Relaxed structures: amorphous Sn60In20W20 oxide

A learned potential made each cell by melting and quenching, and DFT then relaxed it at 0 K.

A cell of the glass, with its volume free (In6O68Sn19W7), relaxed in r2SCAN+rVV10:
100
Lattice="10.9374 0 0 0 10.9374 0 0 0 10.9374" pbc="T T T"
W 8.905 7.286 0.003
O 2.951 7.462 0.012
O 10.543 6.095 0.102
Sn 4.592 6.329 0.06
In 10.338 3.923 0.156
O 5.769 8.011 0.15
O 9.322 0.208 0.42
O 5.712 4.694 0.783
Sn 1.081 7.28 0.86
O 10.232 8.45 0.905
O 1.296 0.046 1.055
O 0.285 2.291 1.392
O 4.737 0.735 1.576
O 7.971 7.396 1.626
O 7.191 2.059 1.762
Sn 2.966 10.187 1.885
O 9.918 4.406 2.103
O 4.938 6.648 2.145
Sn 6.193 8.49 2.135
O 1.786 5.879 2.168
O 1.774 8.531 2.353
O 7.037 10.425 2.611
O 4.378 9.089 2.739
W 0.711 1.294 2.838
Sn 5.532 4.816 2.837
W 5.822 1.279 2.929
O 9.447 1.44 2.966
O 1.887 3.189 3.027
O 4.836 2.903 3.073
Sn 8.569 3.209 3.068
O 7.483 4.93 3.058
O 2.439 0.648 3.213
O 10.903 10.483 3.163
In 3.234 7.125 3.284
Sn 0.551 4.774 3.415
Sn 8.885 10.543 3.547
O 10.676 6.567 3.739
In 8.57 6.688 3.722
O 3.894 5.152 3.967
O 6.667 7.742 3.988
O 9.272 8.672 4.004
O 7.11 2.296 4.211
In 0.458 8.531 4.301
O 5.133 0.545 4.377
O 0.393 1.821 4.563
Sn 3.143 3.401 4.616
O 9.714 4.062 4.561
O 2.483 8.097 4.904
O 1.399 4.263 5.351
O 8.07 10.591 5.4
O 6.273 4.844 5.5
O 0.488 10.109 5.724
In 7.02 8.708 5.834
O 4.447 2.598 5.885
Sn 10.678 3.108 6.047
O 8.588 6.839 5.955
Sn 6.796 3.045 6.115
O 4.962 9.5 6.08
O 2.631 0.563 6.34
O 8.784 2.169 6.39
O 0.384 7.257 6.449
Sn 4.616 0.557 6.491
O 3.981 6.27 6.546
Sn 3.549 8.171 6.599
O 6.439 1.283 6.925
W 9.93 6.457 7.126
W 1.082 0.032 7.155
W 8.373 0.439 7.275
O 0.581 1.819 7.281
O 10.193 4.663 7.279
Sn 5.724 5.728 7.28
O 6.599 7.481 7.515
O 2.097 9.202 7.55
O 9.978 10.661 7.551
O 7.315 9.928 7.689
O 6.919 4.122 7.921
O 3.271 3.722 8.181
O 4.316 0.089 8.455
O 4.275 8.19 8.624
O 9.673 7.106 8.743
O 8.281 1.204 8.879
O 1.134 10.876 9.102
In 6.256 8.885 9.195
O 5.387 5.573 9.311
Sn 2.737 9.108 9.467
O 0.746 3.614 9.601
W 2.546 3.534 9.732
Sn 6.784 4.196 10.005
O 6.027 2.325 10.142
O 0.938 8.561 10.117
O 8.262 8.679 10.081
Sn 4.708 0.809 10.261
O 7.982 5.834 10.365
O 3.106 1.994 10.491
O 6.408 10.68 10.515
O 8.465 3.2 10.645
Sn 10.902 10.231 10.743
Sn 7.751 1.258 10.816
O 3.096 4.855 10.795
O 3.618 10.13 10.897

A cell of the glass, with its volume free (In6O65Sn19W6), relaxed in r2SCAN+rVV10:
96
Lattice="10.7725 0 0 0 10.7725 0 0 0 10.7725" pbc="T T T"
W 3.453 9.893 0.016
O 8.165 10.108 0.023
Sn 0.281 1.15 0.295
O 6.644 1.845 0.446
In 9.665 6.173 0.37
O 2.342 0.528 0.595
O 4.897 10.64 0.749
W 7.801 3.134 0.816
O 9.894 8.209 0.846
O 3.02 8.458 0.954
O 6.643 4.476 1.051
O 1.079 2.735 1.246
O 9.511 4.217 1.191
Sn 6.44 6.676 1.265
In 3.116 2.4 1.479
W 8.864 9.433 1.559
O 0.715 6.125 1.653
O 6.921 8.675 1.746
O 10.139 0.151 1.929
Sn 2.744 6.523 1.852
O 8.175 6.23 2.124
Sn 0.353 4.268 2.399
O 4.763 6.69 2.374
O 2.573 4.522 2.648
O 7.977 2.682 2.686
O 7.849 0.014 2.816
O 8.898 8.517 3.308
O 3.434 2.064 3.43
Sn 9.261 1.288 3.491
O 5.438 4.014 3.62
O 10.673 2.76 3.694
O 2.639 7.278 3.671
Sn 6.919 9.331 3.8
O 10.363 5.474 3.974
Sn 8.505 6.439 4.016
O 5.952 1.467 4.131
O 4.93 9.489 4.173
O 2.395 10.666 4.254
Sn 3.559 3.872 4.39
O 6.607 7.367 4.389
W 6.797 3.14 4.468
O 7.883 4.611 4.537
Sn 4.536 7.453 4.633
In 0.915 6.812 4.721
O 10.393 0.33 4.801
Sn 4.226 0.643 4.896
O 0.579 8.763 5.034
O 8.309 1.881 5.205
O 1.873 4.562 5.367
O 4.26 5.547 5.441
W 1.098 10.378 5.49
O 7.759 9.761 5.617
In 0.259 3.205 5.686
O 9.065 7.116 5.801
O 3.81 2.519 5.93
O 3.089 7.806 6.087
O 6.361 3.246 6.209
O 1.306 1.566 6.339
O 5.499 0.546 6.536
O 3.057 10.421 6.625
O 5.588 8.131 6.73
Sn 7.527 0.729 6.771
O 0.856 6.5 6.816
Sn 2.761 5.847 6.851
Sn 7.584 8.161 6.946
O 9.802 4.096 7.02
O 0.626 10.122 7.378
Sn 9.8 6.115 7.543
Sn 5.023 2.392 7.579
O 7.629 6.157 7.589
Sn 3.938 8.763 7.721
O 9.281 1.1 7.78
Sn 2.022 0.824 8.101
O 9.382 8.08 8.137
O 7.599 9.877 8.185
O 2.64 4.394 8.293
O 3.618 6.773 8.41
O 6.679 1.648 8.474
O 5.22 4.292 8.475
Sn 9.695 10.014 8.582
O 3.733 1.521 8.82
In 9.741 3.043 8.847
O 2.549 9.711 9.127
O 0.823 1.982 9.249
Sn 6.805 5.369 9.177
O 10.231 5.335 9.323
O 4.916 9.412 9.428
O 7.938 3.84 9.691
W 3.702 5.004 9.675
In 6.429 0.126 9.932
O 0.063 10.209 10.124
O 5.222 6.063 10.297
O 7.682 6.723 10.398
O 9.25 2.004 10.715
O 2.618 5.961 10.726
O 3.85 3.579 10.754

A cell of the glass, with its volume free (In6O65Sn19W6), relaxed in r2SCAN+rVV10:
96
Lattice="10.7337 0 0 0 10.7337 0 0 0 10.7337" pbc="T T T"
O 1.202 9.275 0.106
O 5.44 1.678 0.283
O 5.382 4.624 0.309
O 9.717 7.077 0.375
In 7.675 7.926 0.435
Sn 4.463 9.057 0.388
Sn 9.786 2.475 0.63
O 5.599 7.445 0.615
O 0.521 4.129 0.826
O 8.569 4.056 0.873
Sn 6.785 0.462 1.168
O 3.31 5.914 1.212
O 3.11 3.269 1.278
O 1.685 0.756 1.514
Sn 9.928 5.57 1.568
O 3.043 8.452 1.609
In 3.74 1.351 1.76
W 1.236 8.673 1.932
O 7.797 6.262 1.994
O 7.605 9.495 1.968
O 10.266 9.566 1.99
O 5.005 10.355 2.067
W 3.811 4.578 2.279
O 0.746 7.008 2.316
O 10.009 1.949 2.546
O 7.074 1.288 2.938
O 4.999 2.938 2.901
O 5.351 5.416 3.118
O 10.125 4.992 3.426
Sn 0.937 0.805 3.475
O 7.566 3.934 3.547
Sn 8.999 9.38 3.495
O 1.558 9.542 3.495
W 6.861 6.346 3.588
O 6.022 7.879 3.59
O 2.762 4.515 3.736
O 2.918 1.183 3.845
O 8.723 7.464 3.943
In 5.771 9.902 4.004
W 6.35 2.646 4.115
Sn 9.481 3.222 4.106
O 10.004 0.106 4.537
O 0.645 2.561 4.662
O 5.543 1.097 5.011
O 7.637 9.832 4.962
O 8.076 2.104 5.145
In 9.882 6.366 5.249
O 7.093 5.928 5.347
O 4.288 9.522 5.395
O 5.736 3.653 5.52
O 0.212 8.344 5.485
Sn 1.877 3.891 5.59
Sn 3.621 0.677 5.702
O 9.471 4.315 5.799
O 1.037 5.758 5.814
O 1.756 10.613 6.031
Sn 8.502 0.445 6.154
O 3.317 2.545 6.337
O 3.277 5.121 6.57
O 2.618 8.057 6.849
W 0.81 9.277 6.843
O 8.983 6.922 7.092
O 6.208 8.015 7.124
Sn 4.676 3.863 7.2
Sn 4.438 8.715 7.314
O 9.835 9.928 7.3
O 9.446 1.605 7.536
O 1.044 3.473 7.463
Sn 7.143 6.289 7.457
Sn 9.713 3.618 7.615
Sn 1.846 6.29 7.601
O 4.314 10.722 7.716
O 7.255 0.324 7.944
O 7.866 4.32 8.077
O 5.396 5.479 8.244
O 0.722 7.966 8.223
O 5.484 2.724 8.543
O 1.428 10.441 8.526
O 0.205 5.499 8.689
In 9.677 7.251 9.048
Sn 8.975 0.201 9.099
Sn 5.521 0.843 9.091
O 2.776 5.315 9.248
O 4.007 7.983 9.309
O 10.097 3.157 9.511
O 7.573 6.493 9.518
Sn 1.268 3.951 9.635
O 8.793 9.093 9.738
O 2.03 2.092 9.832
In 7.162 4.363 10.072
Sn 4.498 6.127 10.122
W 1.632 0.295 10.183
O 6.139 9.965 10.271
O 10.504 0.752 10.408
O 3.504 10.706 10.423
O 8.115 1.363 10.638

A cell of the glass, with its volume free (In6O68Sn19W7), relaxed in r2SCAN+rVV10:
100
Lattice="10.9023 0 0 0 10.9023 0 0 0 10.9023" pbc="T T T"
Sn 7.256 1.999 0.088
O 0.899 8.651 0.105
Sn 6.975 5.946 0.246
O 3.327 5.182 0.288
Sn 10.753 1.29 0.597
O 0.348 6.203 0.596
O 5.471 7.201 0.562
In 9.935 4.601 0.654
Sn 9.956 8.201 0.808
Sn 3.555 1.726 0.95
O 5.469 9.977 1.035
O 8.476 9.541 1.056
O 1.593 2.29 1.296
O 8.318 3.293 1.314
O 8.581 6.663 1.311
O 6.121 4.638 1.571
O 10.768 10.432 1.751
O 6.779 1.32 1.97
O 2.376 7.102 2.049
O 3.237 0.087 2.094
Sn 4.127 4.935 2.153
Sn 7.09 10.16 2.249
O 4.186 2.939 2.307
O 10.403 1.78 2.637
O 10.631 4.805 2.752
O 10.496 7.658 2.755
O 2.183 4.697 2.919
Sn 7.102 3.248 2.976
W 1.017 6.358 2.97
O 6.864 8.23 2.953
Sn 0.981 3.117 3.237
W 0.225 0.04 3.478
In 8.547 6.957 3.461
O 4.743 6.089 3.603
O 1.494 9.653 3.729
O 4.446 9.147 3.827
W 3.318 10.515 3.846
O 7.712 5.04 3.865
O 1.555 1.255 3.979
O 6.984 10.612 4.203
O 4.409 0.948 4.34
O 5.597 3.493 4.422
O 8.341 2.552 4.524
O 1.369 6.675 4.614
O 9.863 10.824 4.703
Sn 6.308 8.775 4.811
O 8.494 8.498 4.988
O 0.116 3.558 5.096
Sn 5.777 5.4 5.151
Sn 9.047 4.265 5.44
O 9.471 6.263 5.383
O 2.833 3.059 5.469
In 8.12 0.741 5.685
O 2.797 10.411 5.695
Sn 4.646 2.338 5.814
O 6.423 7.119 5.838
O 3.948 5.603 6.241
O 5.322 9.687 6.32
O 7.179 4.559 6.423
O 6.311 1.358 6.455
Sn 1.375 3.409 6.726
W 9.009 7.774 6.67
O 3.035 8.133 6.773
O 1.281 5.367 7.073
O 10.576 8.51 7.161
W 3.769 9.852 7.189
W 2.755 6.412 7.302
O 0.599 1.718 7.422
O 9.465 3.792 7.406
O 7.852 9.019 7.368
O 3.865 0.86 7.556
O 4.977 3.343 7.593
O 8.778 0.454 7.726
O 8.63 6.501 7.865
O 2.038 10.108 8.177
Sn 7.76 4.696 8.346
In 5.769 1.595 8.45
O 2.4 3.2 8.641
In 9.717 2.055 8.652
Sn 2.058 1.191 8.788
O 3.645 6.087 8.797
O 4.632 9.408 8.8
O 1.54 7.286 8.865
Sn 0.588 9.079 9.025
O 7.588 2.762 9.103
Sn 8.083 10.016 9.176
In 4.254 4.17 9.423
O 6.117 5.255 9.428
O 9.6 8.816 9.701
O 6.543 0.25 9.809
O 0.429 0.361 9.767
O 6.883 8.436 9.867
O 8.578 5.225 10.125
O 3.257 0.688 10.256
O 10.569 2.982 10.38
O 5.218 2.51 10.546
O 8.92 0.873 10.589
W 5.202 8.826 10.573
Sn 2.134 6.886 10.818
O 3.46 8.375 10.754

A cell of the glass, with its volume free (In6O67Sn20W6), relaxed in r2SCAN+rVV10:
99
Lattice="10.9029 0 0 0 10.9029 0 0 0 10.9029" pbc="T T T"
O 8.944 7.716 0.028
O 5.542 3.794 0.074
O 1.023 4.74 0.206
W 10.328 8.764 0.167
O 0.636 2.144 0.283
Sn 3.703 9.346 0.357
Sn 7.416 3.114 0.499
O 6.409 6.487 0.54
O 9.674 10.735 0.549
Sn 6.298 0.024 0.646
O 2.992 2.591 0.633
O 8.444 4.928 0.947
Sn 1.955 6.416 1.017
O 2.167 10.471 1.247
O 3.602 5.221 1.354
O 6.075 1.818 1.593
O 5.265 9.55 1.621
O 9.042 2.543 1.679
Sn 4.505 3.178 1.814
In 10.354 4.253 1.757
Sn 1.764 1.491 1.888
O 2.665 8.089 1.905
O 10.605 8.86 1.972
O 0.337 6.153 2.19
Sn 9.413 0.763 2.445
Sn 7.267 5.984 2.374
O 7.678 10.67 2.465
O 6.264 4.108 2.614
O 0.983 3.245 2.804
O 8.431 7.508 2.784
O 0.378 0.382 2.908
O 3.52 1.56 2.945
Sn 1.442 9.335 2.929
O 9.103 4.994 3.485
O 3.661 4.153 3.618
Sn 10.086 6.869 3.714
O 5.865 6.27 3.819
Sn 6.931 10.066 4.209
O 2.42 10.364 4.277
O 9.311 1.659 4.414
O 0.517 8.238 4.363
O 4.977 10.574 4.418
Sn 1.869 3.933 4.532
Sn 5.436 4.356 4.512
O 3.212 7.665 4.731
W 3.571 0.77 4.801
O 1.938 1.964 4.948
O 0.695 5.525 4.863
O 9.007 10.049 4.999
In 9.015 3.726 5.09
O 4.768 2.259 5.168
O 6.751 8.436 5.182
Sn 5.042 7.467 5.295
O 6.962 3.532 5.406
O 9.109 7.063 5.507
O 7.131 0.575 5.603
In 1.614 7.151 5.895
W 9.169 0.605 6.036
O 4.905 5.529 6.063
O 10.527 3.138 6.446
O 2.453 3.942 6.526
O 3.233 0.544 6.652
O 10.822 0.457 6.677
Sn 6.217 2.038 6.688
O 8.751 5.003 6.797
In 1.371 2.062 6.991
O 8.278 2.137 7.055
O 4.957 8.474 7.07
W 9.329 6.787 7.273
O 0.047 7.542 7.302
O 2.735 6.532 7.589
Sn 3.921 4.724 7.654
O 8.461 10.583 7.802
O 5.706 0.396 7.913
O 4.988 3.028 7.886
O 7.953 7.644 8.14
Sn 9.432 3.614 8.186
In 6.582 9.335 8.188
Sn 3.826 7.843 8.602
Sn 3.851 0.48 8.662
O 0.517 3.561 8.802
O 5.133 6.016 8.77
O 2.336 1.793 8.887
O 9.737 5.719 8.86
O 9.722 1.701 9.134
O 2.87 9.625 9.177
O 10.323 9.729 9.431
O 7.913 3.912 9.513
W 8.966 0.16 9.586
O 3.144 4.373 9.582
O 5.229 8.695 9.757
In 7.976 6.045 10.022
W 1.702 3.267 10.128
O 7.48 9.924 10.095
O 7.632 1.302 10.521
O 3.335 7.176 10.53
O 4.51 0.349 10.571
Sn 4.75 5.62 10.681
O 0.808 7.722 10.686
